Relaxed point defects in Sc6WO12 (R-3)

Each is one defect in a periodic cell, named by the atoms that it adds and removes. Nearby atoms may have rearranged, and its site needn't be the most stable one. Unless it was free, the lattice is the bulk crystal's, which may come from another functional.

Mo in place of one Sc atom (MoO72Sc35W6, charge +1, atomic moments summing to 1.9 μB), loosely relaxed in r2SCAN:
114
Lattice="0 -10.6712 -2.9095 -9.2415 -5.3356 2.9095 -9.2415 0 -8.7285" pbc="T T T"
O -10.837 -10.46 -10.587
O -12.747 -11.785 -9.259
O -8.474 -7.068 -9.255
Sc -14.713 -11.334 -8.962
Sc -10.574 -7.07 -8.955
Sc -10.09 -3.327 -8.991
W -13.867 -8.002 -8.722
Sc -11.4 -10.365 -8.514
Sc -7.901 -8.929 -8.495
O -10.367 -12.202 -8.195
O -16.604 -10.868 -8.198
O -7.334 -10.862 -8.184
O -11.969 -2.857 -8.198
O -9.987 -8.921 -8.138
O -17.516 -14.737 -7.664
O -13.232 -9.5 -7.676
O -15.44 -7.802 -7.664
O -6.202 -7.808 -7.666
O -12.88 -6.721 -7.688
O -8.65 -1.503 -7.675
O -14.843 -14.608 -6.873
O -12.276 -13.537 -6.887
O -14.498 -11.851 -6.861
O -7.656 -5.555 -6.856
O -9.906 -3.963 -6.915
O -10.26 -6.724 -6.812
O -8.477 -12.409 -6.357
O -17.368 -9.122 -6.36
O -13.084 -4.402 -6.356
O -11.036 -10.384 -6.328
O -8.137 -9.163 -6.346
O -6.528 -2.47 -6.344
Sc -16.336 -10.929 -6.056
Sc -15.17 -4.4 -6.063
Sc -5.92 -4.4 -6.064
Sc -11.724 -2.917 -6.064
Sc -10.569 -12.397 -6.048
Sc -7.059 -10.981 -6.032
Mo -10.045 -8.626 -6.017
W -13.861 -13.342 -5.83
W -9.238 -5.315 -5.799
Sc -13.027 -10.006 -5.591
Sc -3.784 -10.015 -5.586
Sc -16.029 -7.722 -5.573
Sc -6.771 -7.73 -5.582
Sc -12.544 -6.274 -5.59
Sc -8.387 -1.942 -5.57
O -14.98 -9.537 -5.284
O -5.744 -9.543 -5.287
O -11.972 -8.212 -5.294
O -14.633 -6.267 -5.281
O -5.388 -6.265 -5.293
O -13.236 -14.818 -4.78
O -12.844 -12.045 -4.811
O -8.668 -6.914 -4.821
O -10.834 -5.147 -4.761
O -8.298 -4.088 -4.755
O -9.876 -9.223 -4.057
O -10.218 -11.963 -3.954
O -5.606 -3.935 -3.967
O -5.224 -1.172 -3.959
O -7.638 -10.89 -3.949
O -13.094 -9.741 -3.455
O -6.502 -7.787 -3.45
O -3.492 -6.462 -3.459
O -3.852 -9.737 -3.447
O -12.741 -6.485 -3.446
Sc -10.103 -14.019 -3.154
Sc -5.446 -5.983 -3.152
Sc -5.933 -9.726 -3.146
Sc -11.702 -8.292 -3.142
Sc -2.465 -8.277 -3.148
Sc -14.695 -6.003 -3.149
W -9.236 -10.69 -2.909
W -4.613 -2.667 -2.915
Sc -6.774 -13.057 -2.678
Sc -12.542 -11.609 -2.691
Sc -3.315 -11.598 -2.671
Sc -8.374 -7.312 -2.67
Sc -11.399 -5.084 -2.673
Sc -2.154 -5.071 -2.679
Sc -7.932 -3.586 -2.65
O -11.977 -13.544 -2.381
O -5.398 -11.594 -2.369
O -10.346 -6.896 -2.384
O -1.12 -6.878 -2.375
O -7.341 -5.516 -2.377
O -10.03 -3.592 -2.385
O -8.636 -12.13 -1.854
O -10.845 -10.417 -1.899
O -8.294 -9.366 -1.897
O -4.012 -4.161 -1.873
O -6.228 -2.439 -1.876
O -3.651 -1.398 -1.852
O -12.271 -8.201 -1.054
O -5.229 -6.53 -1.053
O -0.973 -1.269 -1.059
O -9.853 -14.521 -1.049
O -5.615 -9.275 -1.04
O -3.007 -8.24 -1.029
O -6.523 -13.142 -0.54
O -8.454 -7.065 -0.533
O -11.136 -5.15 -0.543
O -1.893 -5.141 -0.543
O -8.13 -3.786 -0.532
Sc -10.543 -7.074 -0.247
Sc -7.08 -5.593 -0.238
Sc -7.92 -8.936 0.23
Sc -3.773 -4.665 0.234
Sc -8.4 -12.68 0.256
O -10.012 -8.938 0.523
O -5.736 -4.199 0.526
O -7.64 -5.547 1.872
W -9.243 -5.337 2.905

Mo in place of one Sc atom (MoO72Sc35W6, charge -1, atomic moments summing to 1.8 μB), loosely relaxed in r2SCAN:
114
Lattice="0 -10.6712 -2.9095 -9.2415 -5.3356 2.9095 -9.2415 0 -8.7285" pbc="T T T"
O -10.829 -10.51 -10.563
O -8.489 -7.088 -9.261
O -12.755 -11.795 -9.238
Sc -14.73 -11.375 -8.967
Sc -10.572 -7.07 -8.951
Sc -10.063 -3.321 -8.953
W -13.862 -8.013 -8.724
W -9.239 -0.005 -8.723
Sc -11.421 -10.378 -8.489
Sc -7.938 -8.951 -8.479
O -10.354 -12.175 -8.178
O -7.344 -10.881 -8.194
O -11.949 -2.852 -8.179
O -10.021 -8.93 -8.133
O -17.528 -14.737 -7.656
O -15.457 -7.779 -7.692
O -6.238 -7.832 -7.689
O -12.861 -6.718 -7.704
O -8.598 -1.495 -7.693
O -13.25 -9.476 -7.645
O -14.822 -14.634 -6.886
O -14.502 -11.87 -6.873
O -10.244 -6.51 -6.882
O -7.655 -5.539 -6.9
O -12.255 -13.534 -6.848
O -9.817 -3.758 -6.824
O -8.465 -12.43 -6.353
O -17.357 -9.134 -6.373
O -6.496 -2.464 -6.367
O -11.165 -10.5 -6.318
O -8.12 -9.162 -6.344
O -13.054 -4.405 -6.348
Sc -16.35 -10.956 -6.074
Sc -15.143 -4.42 -6.075
Sc -10.526 -12.421 -6.029
Sc -7.071 -10.982 -6.042
Mo -10.09 -8.808 -5.975
Sc -5.971 -4.407 -6.039
Sc -11.677 -2.919 -6.041
W -13.867 -13.35 -5.817
W -9.237 -5.339 -5.828
Sc -13.063 -10.012 -5.557
Sc -3.768 -9.998 -5.555
Sc -6.756 -7.756 -5.582
Sc -16.009 -7.741 -5.584
Sc -12.499 -6.274 -5.589
Sc -8.408 -2.034 -5.598
O -15.004 -9.558 -5.283
O -5.74 -9.57 -5.282
O -11.991 -8.228 -5.294
O -14.61 -6.284 -5.31
O -5.397 -6.276 -5.302
O -13.253 -14.829 -4.762
O -12.958 -12.057 -4.754
O -8.567 -6.802 -4.785
O -8.18 -4.048 -4.794
O -10.804 -5.103 -4.745
O -5.56 -3.966 -3.952
O -5.232 -1.201 -3.969
O -10.339 -11.968 -3.939
O -7.61 -10.946 -3.94
O -9.835 -9.029 -3.9
O -6.497 -7.823 -3.465
O -12.727 -6.453 -3.459
O -13.11 -9.723 -3.44
O -3.859 -9.741 -3.419
O -3.502 -6.451 -3.449
Sc -14.698 -6.007 -3.159
Sc -5.473 -6.029 -3.173
Sc -10.059 -13.951 -3.116
Sc -5.987 -9.763 -3.123
Sc -11.689 -8.283 -3.124
Sc -2.492 -8.261 -3.141
W -9.24 -10.686 -2.899
W -4.608 -2.672 -2.904
Sc -6.8 -13.087 -2.691
Sc -12.511 -11.588 -2.69
Sc -3.32 -11.602 -2.656
Sc -8.422 -7.398 -2.715
Sc -2.149 -5.051 -2.688
Sc -7.919 -3.638 -2.686
Sc -11.393 -5.059 -2.646
O -11.984 -13.537 -2.352
O -5.398 -11.631 -2.361
O -1.135 -6.873 -2.369
O -10.358 -6.842 -2.353
O -7.337 -5.559 -2.389
O -9.999 -3.603 -2.362
O -8.668 -12.306 -1.913
O -10.879 -10.407 -1.877
O -8.157 -9.383 -1.893
O -6.221 -2.48 -1.875
O -3.971 -4.137 -1.842
O -3.66 -1.382 -1.841
O -5.22 -6.557 -1.08
O -9.884 -14.525 -1.016
O -5.57 -9.311 -1.032
O -2.997 -8.263 -1.022
O -12.252 -8.185 -1.035
O -0.968 -1.281 -1.049
O -6.529 -13.173 -0.54
O -8.46 -7.085 -0.545
O -11.133 -5.123 -0.511
O -1.863 -5.125 -0.527
O -8.116 -3.845 -0.549
Sc -7.072 -5.631 -0.258
Sc -10.534 -7.048 -0.234
Sc -8.429 -12.71 0.207
Sc -7.929 -8.95 0.203
Sc -3.743 -4.653 0.246
O -7.376 -10.897 0.513
O -10.006 -8.929 0.526
O -5.716 -4.232 0.523
O -7.648 -5.523 1.858

Mo in place of one Sc atom (MoO72Sc35W6, atomic moments summing to 2.8 μB), loosely relaxed in r2SCAN:
114
Lattice="0 -10.6712 -2.9095 -9.2415 -5.3356 2.9095 -9.2415 0 -8.7285" pbc="T T T"
O -10.825 -10.441 -10.583
O -12.746 -11.765 -9.264
O -8.465 -7.087 -9.251
O -11.122 -5.135 -9.233
Sc -14.715 -11.339 -8.97
Sc -10.554 -7.068 -8.941
Sc -10.078 -3.32 -8.923
Sc -11.403 -10.356 -8.493
Sc -7.902 -8.963 -8.495
O -10.378 -12.153 -8.171
O -16.604 -10.869 -8.197
O -7.339 -10.891 -8.2
O -11.98 -2.846 -8.201
O -9.981 -8.92 -8.12
O -17.496 -14.729 -7.675
O -13.239 -9.484 -7.66
O -15.458 -7.807 -7.676
O -6.21 -7.827 -7.674
O -12.915 -6.709 -7.682
O -8.613 -1.469 -7.696
O -14.831 -14.619 -6.879
O -12.27 -13.529 -6.884
O -14.504 -11.861 -6.869
O -10.296 -6.733 -6.826
O -7.626 -5.605 -6.836
O -9.866 -3.741 -6.828
O -8.492 -12.403 -6.357
O -8.132 -9.205 -6.355
O -13.088 -4.385 -6.357
O -6.514 -2.468 -6.372
O -11.062 -10.381 -6.317
O -17.362 -9.133 -6.342
Sc -7.064 -10.998 -6.055
Sc -15.172 -4.397 -6.076
Sc -11.693 -2.91 -6.06
Sc -10.569 -12.376 -6.048
Sc -16.335 -10.944 -6.039
Mo -10.023 -8.607 -5.986
Sc -5.975 -4.408 -6.039
W -13.859 -13.345 -5.833
W -9.25 -5.327 -5.82
Sc -13.022 -9.991 -5.568
Sc -3.778 -10.004 -5.583
Sc -16.01 -7.736 -5.578
Sc -6.793 -7.74 -5.594
Sc -12.538 -6.257 -5.593
Sc -8.428 -2.027 -5.598
O -14.983 -9.551 -5.277
O -5.746 -9.564 -5.289
O -11.958 -8.198 -5.276
O -14.633 -6.262 -5.302
O -5.39 -6.282 -5.288
O -8.712 -7.055 -4.866
O -13.226 -14.809 -4.773
O -12.859 -12.038 -4.804
O -10.861 -5.135 -4.786
O -8.182 -4.021 -4.795
O -9.899 -9.249 -4.033
O -5.557 -3.957 -3.96
O -5.219 -1.19 -3.976
O -10.23 -11.965 -3.944
O -7.649 -10.899 -3.949
O -6.51 -7.801 -3.457
O -13.102 -9.737 -3.439
O -3.848 -9.727 -3.441
O -12.749 -6.475 -3.446
O -3.486 -6.454 -3.445
Sc -10.096 -14.018 -3.161
Sc -5.936 -9.733 -3.154
Sc -14.714 -6.02 -3.166
Sc -5.449 -6.006 -3.159
Sc -11.724 -8.279 -3.131
Sc -2.457 -8.269 -3.143
W -9.244 -10.696 -2.897
W -4.609 -2.668 -2.909
Sc -6.78 -13.061 -2.695
Sc -12.552 -11.606 -2.684
Sc -3.307 -11.589 -2.667
Sc -8.389 -7.323 -2.703
Sc -11.397 -5.076 -2.692
Sc -2.148 -5.058 -2.652
Sc -7.948 -3.601 -2.714
O -11.973 -13.539 -2.377
O -5.398 -11.6 -2.382
O -10.353 -6.893 -2.392
O -1.115 -6.868 -2.364
O -7.349 -5.534 -2.402
O -10.034 -3.588 -2.397
O -8.633 -12.147 -1.855
O -10.835 -10.435 -1.867
O -8.287 -9.376 -1.893
O -3.994 -4.149 -1.851
O -6.231 -2.445 -1.893
O -3.654 -1.383 -1.854
O -9.852 -14.502 -1.052
O -5.24 -6.538 -1.066
O -5.602 -9.284 -1.047
O -12.25 -8.204 -1.039
O -3 -8.231 -1.016
O -0.983 -1.264 -1.049
O -8.13 -3.789 -0.553
O -6.524 -13.14 -0.549
O -8.457 -7.072 -0.543
O -11.133 -5.148 -0.546
Sc -7.09 -5.59 -0.261
Sc -10.537 -7.072 -0.244
W -4.63 -7.999 0.005
Sc -7.934 -8.939 0.242
Sc -3.772 -4.647 0.246
Sc -8.398 -12.68 0.258
O -10.009 -8.93 0.547
O -5.74 -4.202 0.513
O -7.648 -5.526 1.84
W -9.237 -5.329 2.898

Mo in place of one Sc atom (MoO72Sc35W6, charge +2, atomic moments summing to 0.9 μB), loosely relaxed in r2SCAN:
114
Lattice="0 -10.6712 -2.9095 -9.2415 -5.3356 2.9095 -9.2415 0 -8.7285" pbc="T T T"
O -10.842 -10.459 -10.59
O -12.755 -11.79 -9.263
O -8.478 -7.072 -9.256
Sc -14.72 -11.334 -8.963
Sc -10.586 -7.076 -8.973
Sc -10.091 -3.331 -8.991
W -13.869 -8.002 -8.723
Sc -11.412 -10.367 -8.534
Sc -7.896 -8.925 -8.519
O -10.381 -12.197 -8.183
O -16.609 -10.869 -8.199
O -7.335 -10.847 -8.161
O -11.969 -2.86 -8.196
O -9.999 -8.93 -8.124
O -17.521 -14.741 -7.658
O -13.221 -9.504 -7.674
O -15.43 -7.797 -7.656
O -6.209 -7.825 -7.66
O -12.848 -6.732 -7.685
O -8.666 -1.506 -7.671
O -14.851 -14.608 -6.872
O -12.277 -13.562 -6.888
O -14.502 -11.852 -6.856
O -9.91 -3.998 -6.913
O -10.18 -6.842 -6.81
O -7.661 -5.563 -6.848
O -8.482 -12.405 -6.357
O -17.368 -9.122 -6.362
O -13.089 -4.413 -6.35
O -10.992 -10.35 -6.304
O -8.198 -9.133 -6.328
O -6.543 -2.466 -6.335
Sc -16.34 -10.928 -6.058
Sc -15.179 -4.4 -6.057
Sc -5.899 -4.387 -6.068
Sc -11.737 -2.917 -6.068
Sc -10.572 -12.404 -6.042
Sc -7.039 -11.007 -6.024
Mo -10.032 -8.613 -6.009
W -13.863 -13.348 -5.834
W -9.207 -5.29 -5.763
Sc -13.039 -10.015 -5.598
Sc -3.792 -10.014 -5.59
Sc -16.045 -7.72 -5.567
Sc -6.753 -7.713 -5.574
Sc -12.586 -6.282 -5.584
Sc -8.393 -1.909 -5.569
O -14.982 -9.534 -5.282
O -5.76 -9.536 -5.296
O -11.94 -8.219 -5.312
O -14.645 -6.268 -5.272
O -5.383 -6.252 -5.297
O -13.241 -14.82 -4.781
O -12.833 -12.041 -4.827
O -8.675 -6.929 -4.816
O -10.835 -5.202 -4.788
O -8.3 -4.085 -4.729
O -9.902 -9.205 -4.117
O -10.214 -11.953 -3.962
O -7.659 -10.855 -3.973
O -5.607 -3.926 -3.967
O -5.22 -1.168 -3.955
O -13.086 -9.732 -3.471
O -3.859 -9.734 -3.454
O -3.483 -6.452 -3.47
O -6.492 -7.771 -3.45
O -12.747 -6.497 -3.447
Sc -10.114 -14.035 -3.158
Sc -2.471 -8.274 -3.155
Sc -5.933 -9.713 -3.145
Sc -11.689 -8.294 -3.135
Sc -14.696 -6.001 -3.138
Sc -5.435 -5.969 -3.147
W -9.22 -10.717 -2.894
W -4.603 -2.671 -2.912
Sc -6.748 -13.079 -2.672
Sc -12.536 -11.604 -2.701
Sc -3.32 -11.598 -2.675
Sc -8.364 -7.294 -2.659
Sc -11.405 -5.088 -2.679
Sc -2.15 -5.066 -2.684
Sc -7.924 -3.572 -2.623
O -11.978 -13.541 -2.389
O -5.409 -11.585 -2.372
O -10.341 -6.892 -2.385
O -1.12 -6.878 -2.382
O -7.332 -5.504 -2.369
O -10.031 -3.596 -2.389
O -10.844 -10.394 -1.926
O -8.306 -9.351 -1.925
O -4.018 -4.161 -1.869
O -6.233 -2.411 -1.879
O -3.648 -1.398 -1.853
O -8.628 -12.121 -1.849
O -9.851 -14.517 -1.051
O -12.27 -8.203 -1.052
O -0.975 -1.267 -1.061
O -5.623 -9.269 -1.034
O -3.007 -8.247 -1.032
O -5.218 -6.527 -1.046
O -6.526 -13.143 -0.54
O -8.449 -7.063 -0.53
O -11.144 -5.152 -0.55
O -1.89 -5.146 -0.545
O -8.13 -3.779 -0.522
Sc -10.541 -7.075 -0.249
Sc -7.077 -5.596 -0.231
Sc -7.92 -8.935 0.23
Sc -3.766 -4.675 0.239
Sc -8.401 -12.688 0.269
O -10.009 -8.936 0.523
O -5.73 -4.205 0.531
O -7.642 -5.549 1.877
W -9.252 -5.339 2.894

Mo in place of one Sc atom (MoO72Sc35W6, charge +3), loosely relaxed in HSE06:
114
Lattice="0 -10.6712 -2.9095 -9.2415 -5.3356 2.9095 -9.2415 0 -8.7285" pbc="T T T"
O -10.873 -10.494 -10.624
O -12.784 -11.82 -9.281
O -8.499 -7.075 -9.228
Sc -14.742 -11.342 -8.951
Sc -10.608 -7.093 -8.963
Sc -10.097 -3.36 -8.981
W -13.873 -8.004 -8.716
Sc -11.459 -10.412 -8.617
Sc -7.865 -8.915 -8.535
O -10.404 -12.213 -8.183
O -16.623 -10.867 -8.185
O -11.971 -2.875 -8.21
O -7.317 -10.807 -8.079
O -10.013 -9.006 -8.103
O -13.22 -9.522 -7.691
O -12.801 -6.755 -7.688
O -17.565 -14.729 -7.638
O -15.394 -7.794 -7.634
O -6.204 -7.85 -7.635
O -8.66 -1.47 -7.649
O -14.899 -14.587 -6.86
O -12.315 -13.571 -6.907
O -7.684 -5.534 -6.861
O -9.934 -4.036 -6.917
O -14.51 -11.822 -6.81
O -10.142 -6.987 -6.713
O -11.045 -10.374 -6.365
O -17.366 -9.085 -6.375
O -13.084 -4.437 -6.363
O -8.507 -12.384 -6.333
O -6.551 -2.43 -6.323
O -8.314 -9.033 -6.24
Sc -16.379 -10.897 -6.053
Mo -10.129 -8.754 -6.1
Sc -15.164 -4.391 -6.057
Sc -5.889 -4.353 -6.067
Sc -11.731 -2.944 -6.091
Sc -10.583 -12.457 -6.045
Sc -6.991 -11.078 -5.975
W -13.869 -13.36 -5.831
W -9.161 -5.259 -5.701
Sc -13.12 -10.07 -5.63
Sc -3.806 -10.02 -5.602
Sc -16.056 -7.689 -5.551
Sc -12.596 -6.284 -5.587
Sc -6.728 -7.676 -5.543
Sc -8.399 -1.857 -5.55
O -11.885 -8.243 -5.364
O -15.009 -9.517 -5.273
O -5.785 -9.533 -5.297
O -14.644 -6.248 -5.254
O -5.377 -6.22 -5.296
O -13.239 -14.829 -4.804
O -12.821 -12.054 -4.844
O -10.83 -5.239 -4.806
O -8.492 -6.7 -4.686
O -8.323 -3.97 -4.746
O -9.887 -9.195 -4.249
O -10.198 -11.947 -3.975
O -7.66 -10.849 -3.968
O -5.593 -3.908 -3.973
O -5.188 -1.157 -3.946
O -13.083 -9.735 -3.523
O -3.865 -9.746 -3.472
O -12.738 -6.529 -3.463
O -3.46 -6.439 -3.494
O -6.445 -7.756 -3.422
Sc -10.135 -14.066 -3.166
Sc -11.659 -8.328 -3.152
Sc -2.483 -8.282 -3.164
Sc -5.921 -9.696 -3.144
Sc -14.685 -5.998 -3.117
Sc -5.408 -5.946 -3.139
W -9.201 -10.738 -2.895
W -4.575 -2.678 -2.926
Sc -6.731 -13.083 -2.671
Sc -12.533 -11.601 -2.718
Sc -3.358 -11.62 -2.688
Sc -11.391 -5.14 -2.683
Sc -2.123 -5.088 -2.691
Sc -8.314 -7.246 -2.636
Sc -7.925 -3.553 -2.608
O -11.982 -13.546 -2.402
O -5.433 -11.567 -2.36
O -10.318 -6.927 -2.39
O -1.128 -6.902 -2.367
O -10.046 -3.615 -2.392
O -7.282 -5.462 -2.329
O -10.853 -10.342 -1.998
O -8.339 -9.324 -1.969
O -4.015 -4.166 -1.885
O -6.241 -2.382 -1.908
O -8.638 -12.09 -1.825
O -3.656 -1.411 -1.848
O -9.861 -14.529 -1.054
O -12.269 -8.189 -1.07
O -0.929 -1.285 -1.07
O -5.633 -9.259 -1.02
O -3.001 -8.276 -1.027
O -5.184 -6.519 -1.024
O -11.16 -5.178 -0.56
O -1.893 -5.173 -0.558
O -6.545 -13.144 -0.538
O -8.421 -7.056 -0.519
O -8.135 -3.749 -0.515
Sc -10.511 -7.085 -0.257
Sc -7.072 -5.567 -0.218
Sc -7.924 -8.932 0.233
Sc -3.763 -4.696 0.23
Sc -8.409 -12.693 0.292
O -10.008 -8.945 0.515
O -5.722 -4.195 0.532
O -7.632 -5.532 1.898
W -9.256 -5.344 2.885

Mo in place of one Sc atom (MoO72Sc35W6, charge +2, atomic moments summing to 0.9 μB), loosely relaxed in HSE06:
114
Lattice="0 -10.6712 -2.9095 -9.2415 -5.3356 2.9095 -9.2415 0 -8.7285" pbc="T T T"
O -10.842 -10.471 -10.591
O -12.759 -11.783 -9.267
O -8.475 -7.076 -9.257
Sc -14.727 -11.34 -8.964
Sc -10.581 -7.082 -8.969
Sc -10.094 -3.342 -8.989
W -13.869 -8.002 -8.721
Sc -11.409 -10.373 -8.536
Sc -7.907 -8.926 -8.516
O -10.383 -12.203 -8.18
O -16.607 -10.865 -8.196
O -7.33 -10.841 -8.155
O -11.962 -2.857 -8.191
O -10.007 -8.933 -8.114
O -17.535 -14.737 -7.656
O -13.211 -9.498 -7.677
O -15.425 -7.812 -7.655
O -6.205 -7.84 -7.661
O -12.861 -6.729 -7.685
O -8.659 -1.495 -7.67
O -14.84 -14.612 -6.869
O -12.281 -13.548 -6.886
O -14.514 -11.863 -6.855
O -9.92 -4.02 -6.909
O -10.164 -6.871 -6.799
O -7.667 -5.555 -6.847
O -8.473 -12.411 -6.36
O -17.369 -9.117 -6.365
O -13.084 -4.415 -6.352
O -10.99 -10.341 -6.307
O -8.21 -9.122 -6.329
O -6.552 -2.469 -6.335
Sc -16.347 -10.922 -6.061
Sc -15.172 -4.401 -6.055
Sc -5.889 -4.385 -6.07
Sc -11.745 -2.909 -6.069
Sc -10.561 -12.403 -6.042
Sc -7.042 -11.004 -6.025
Mo -10.036 -8.622 -6.008
W -13.863 -13.347 -5.834
W -9.202 -5.293 -5.753
Sc -13.034 -10.002 -5.6
Sc -3.789 -10.007 -5.591
Sc -16.044 -7.726 -5.565
Sc -6.749 -7.718 -5.573
Sc -12.597 -6.281 -5.581
Sc -8.391 -1.898 -5.568
O -14.983 -9.541 -5.279
O -5.76 -9.541 -5.294
O -11.931 -8.21 -5.318
O -14.653 -6.266 -5.266
O -5.388 -6.248 -5.295
O -13.23 -14.807 -4.782
O -12.841 -12.032 -4.836
O -8.66 -6.921 -4.814
O -10.83 -5.225 -4.791
O -8.314 -4.084 -4.726
O -9.913 -9.204 -4.135
O -10.2 -11.955 -3.962
O -7.667 -10.835 -3.978
O -5.593 -3.928 -3.965
O -5.23 -1.175 -3.953
O -13.079 -9.732 -3.479
O -3.854 -9.736 -3.458
O -6.495 -7.774 -3.452
O -3.481 -6.443 -3.476
O -12.748 -6.488 -3.449
Sc -10.118 -14.044 -3.161
Sc -2.476 -8.267 -3.157
Sc -5.924 -9.71 -3.148
Sc -11.687 -8.286 -3.146
Sc -14.699 -6.01 -3.135
Sc -5.437 -5.975 -3.149
W -9.219 -10.717 -2.897
W -4.601 -2.67 -2.913
Sc -6.737 -13.09 -2.67
Sc -12.542 -11.603 -2.704
Sc -3.331 -11.598 -2.675
Sc -8.361 -7.286 -2.661
Sc -11.398 -5.094 -2.677
Sc -2.141 -5.075 -2.684
Sc -7.928 -3.573 -2.616
O -11.972 -13.537 -2.388
O -5.418 -11.58 -2.37
O -10.339 -6.897 -2.382
O -1.12 -6.886 -2.378
O -7.325 -5.499 -2.363
O -10.035 -3.593 -2.385
O -8.617 -12.105 -1.851
O -10.842 -10.398 -1.936
O -8.324 -9.343 -1.932
O -4.008 -4.151 -1.87
O -6.229 -2.425 -1.879
O -3.665 -1.393 -1.853
O -9.861 -14.528 -1.05
O -12.274 -8.186 -1.056
O -0.961 -1.272 -1.06
O -5.609 -9.273 -1.032
O -3.01 -8.238 -1.031
O -5.224 -6.537 -1.045
O -11.15 -5.157 -0.552
O -6.532 -13.148 -0.542
O -8.442 -7.066 -0.533
O -1.894 -5.154 -0.547
O -8.13 -3.773 -0.521
Sc -10.532 -7.074 -0.252
Sc -7.08 -5.591 -0.229
Sc -7.929 -8.936 0.23
Sc -3.761 -4.67 0.241
Sc -8.399 -12.683 0.271
O -10.016 -8.933 0.527
O -5.728 -4.214 0.536
O -7.645 -5.537 1.882
W -9.254 -5.339 2.895

Mo in place of one Sc atom (MoO72Sc35W6, charge +1, atomic moments summing to 1.9 μB), relaxed in HSE06:
114
Lattice="0 -10.6712 -2.9095 -9.2415 -5.3356 2.9095 -9.2415 0 -8.7285" pbc="T T T"
O -10.833 -10.47 -10.585
O -12.749 -11.775 -9.263
O -8.467 -7.074 -9.256
Sc -14.719 -11.341 -8.965
Sc -10.565 -7.069 -8.952
Sc -10.093 -3.334 -8.99
W -13.868 -8.001 -8.723
Sc -11.397 -10.37 -8.512
Sc -7.91 -8.93 -8.491
O -10.366 -12.205 -8.19
O -16.6 -10.865 -8.196
O -7.33 -10.858 -8.184
O -11.963 -2.851 -8.194
O -9.995 -8.916 -8.12
O -17.529 -14.734 -7.661
O -13.221 -9.489 -7.677
O -15.439 -7.819 -7.666
O -6.199 -7.823 -7.667
O -12.901 -6.716 -7.688
O -8.641 -1.492 -7.676
O -14.826 -14.615 -6.871
O -12.276 -13.521 -6.886
O -14.508 -11.862 -6.861
O -7.666 -5.546 -6.858
O -9.915 -3.969 -6.91
O -10.257 -6.737 -6.809
O -8.467 -12.415 -6.363
O -17.369 -9.118 -6.363
O -13.077 -4.404 -6.357
O -11.035 -10.378 -6.331
O -8.143 -9.158 -6.349
O -6.535 -2.477 -6.347
Sc -16.341 -10.925 -6.061
Sc -15.162 -4.402 -6.062
Sc -5.91 -4.4 -6.067
Sc -11.732 -2.906 -6.065
Sc -10.556 -12.395 -6.049
Sc -7.065 -10.972 -6.036
Mo -10.046 -8.628 -6.012
W -13.859 -13.341 -5.831
W -9.239 -5.316 -5.799
Sc -13.02 -9.994 -5.591
Sc -3.779 -10.005 -5.585
Sc -16.027 -7.731 -5.573
Sc -6.767 -7.741 -5.581
Sc -12.551 -6.273 -5.59
Sc -8.384 -1.935 -5.571
O -5.743 -9.551 -5.285
O -14.98 -9.546 -5.282
O -11.957 -8.205 -5.296
O -14.639 -6.267 -5.279
O -5.397 -6.263 -5.292
O -13.223 -14.804 -4.779
O -12.854 -12.037 -4.815
O -8.669 -6.923 -4.835
O -10.828 -5.167 -4.76
O -8.312 -4.093 -4.752
O -9.889 -9.223 -4.059
O -10.203 -11.962 -3.957
O -7.648 -10.865 -3.956
O -5.593 -3.939 -3.965
O -5.236 -1.182 -3.959
O -13.084 -9.74 -3.461
O -6.512 -7.794 -3.455
O -3.493 -6.454 -3.461
O -3.845 -9.737 -3.449
O -12.741 -6.473 -3.45
Sc -10.106 -14.025 -3.156
Sc -14.698 -6.013 -3.15
Sc -5.454 -5.992 -3.155
Sc -5.924 -9.725 -3.148
Sc -11.7 -8.281 -3.146
Sc -2.469 -8.268 -3.147
W -9.234 -10.691 -2.905
W -4.613 -2.667 -2.915
Sc -6.763 -13.072 -2.674
Sc -12.551 -11.608 -2.691
Sc -3.323 -11.597 -2.67
Sc -8.377 -7.31 -2.673
Sc -11.393 -5.087 -2.671
Sc -2.148 -5.078 -2.676
Sc -7.937 -3.59 -2.645
O -11.969 -13.537 -2.378
O -5.406 -11.591 -2.368
O -10.345 -6.897 -2.381
O -1.118 -6.884 -2.37
O -7.34 -5.517 -2.376
O -10.033 -3.589 -2.381
O -8.622 -12.121 -1.854
O -10.841 -10.433 -1.898
O -8.307 -9.362 -1.897
O -4.002 -4.15 -1.872
O -6.225 -2.452 -1.875
O -3.668 -1.391 -1.853
O -12.274 -8.185 -1.055
O -5.241 -6.543 -1.056
O -0.96 -1.273 -1.057
O -9.862 -14.53 -1.049
O -5.6 -9.28 -1.041
O -3.008 -8.227 -1.025
O -6.528 -13.148 -0.541
O -8.448 -7.069 -0.538
O -11.141 -5.153 -0.545
O -1.897 -5.145 -0.544
O -8.129 -3.781 -0.533
Sc -10.534 -7.072 -0.249
Sc -7.085 -5.59 -0.239
Sc -7.93 -8.937 0.23
Sc -3.767 -4.657 0.237
Sc -8.397 -12.676 0.259
O -10.019 -8.933 0.528
O -5.733 -4.211 0.531
O -7.643 -5.534 1.873
W -9.243 -5.335 2.904
